Relaxed crystal structures

SmSbTe (P4/nmm), relaxed in PBEsol:
{"group": "P4/nmm", "origin": 2, "cell": {"a": 4.255, "c": 9.283}, "sites": [["Sb", "2a", 0.75, 0.25, 0], ["Sm", "2c", 0.25, 0.25, 0.2744], ["Te", "2c", 0.25, 0.25, 0.6232]]}

Sm2Sb2AsTe (P4mm), relaxed in r2SCAN:
{"group": "P4mm", "cell": {"a": 4.25, "c": 9.269}, "sites": [["Sb", "2c", 0.5, 0, 0], ["Sm", "1a", 0, 0, 0.2865], ["As", "1b", 0.5, 0.5, 0.3617], ["Te", "1a", 0, 0, 0.6239], ["Sm", "1b", 0.5, 0.5, 0.7183]]}

Sm2Sb3Te (P4mm), relaxed in r2SCAN:
{"group": "P4mm", "cell": {"a": 4.307, "c": 9.399}, "sites": [["Sb", "2c", 0.5, 0, 0], ["Sm", "1a", 0, 0, 0.2754], ["Sb", "1b", 0.5, 0.5, 0.3724], ["Te", "1a", 0, 0, 0.6234], ["Sm", "1b", 0.5, 0.5, 0.7289]]}

SmGeSb (Cmcm), relaxed in r2SCAN:
{"group": "Cmcm", "cell": {"a": 4.372, "b": 16.924, "c": 4.079}, "sites": [["Sm", "4c", 0, 0.1001, 0.25], ["Sb", "4c", 0, 0.7478, 0.25], ["Ge", "4c", 0, 0.4529, 0.25]]}

SmSbTe (I4/mmm), relaxed in r2SCAN:
{"group": "I4/mmm", "cell": {"a": 4.304, "c": 19.122}, "sites": [["Sb", "4c", 0, 0.5, 0], ["Sm", "4e", 0, 0, 0.1389], ["Te", "4e", 0, 0, 0.3112]]}

LiSmSb2 (I4/mmm), relaxed in r2SCAN:
{"group": "I4/mmm", "cell": {"a": 4.265, "c": 22.347}, "sites": [["Sb", "4c", 0, 0.5, 0], ["Li", "4d", 0, 0.5, 0.25], ["Sm", "4e", 0, 0, 0.1157], ["Sb", "4e", 0, 0, 0.332]]}

SmSb2Te (Cmcm), relaxed in r2SCAN:
{"group": "Cmcm", "cell": {"a": 4.171, "b": 27.558, "c": 4.262}, "sites": [["Sm", "4c", 0, 0.1719, 0.25], ["Te", "4c", 0, 0.293, 0.25], ["Sb", "4c", 0, 0.9449, 0.25], ["Sb", "4c", 0, 0.582, 0.25]]}
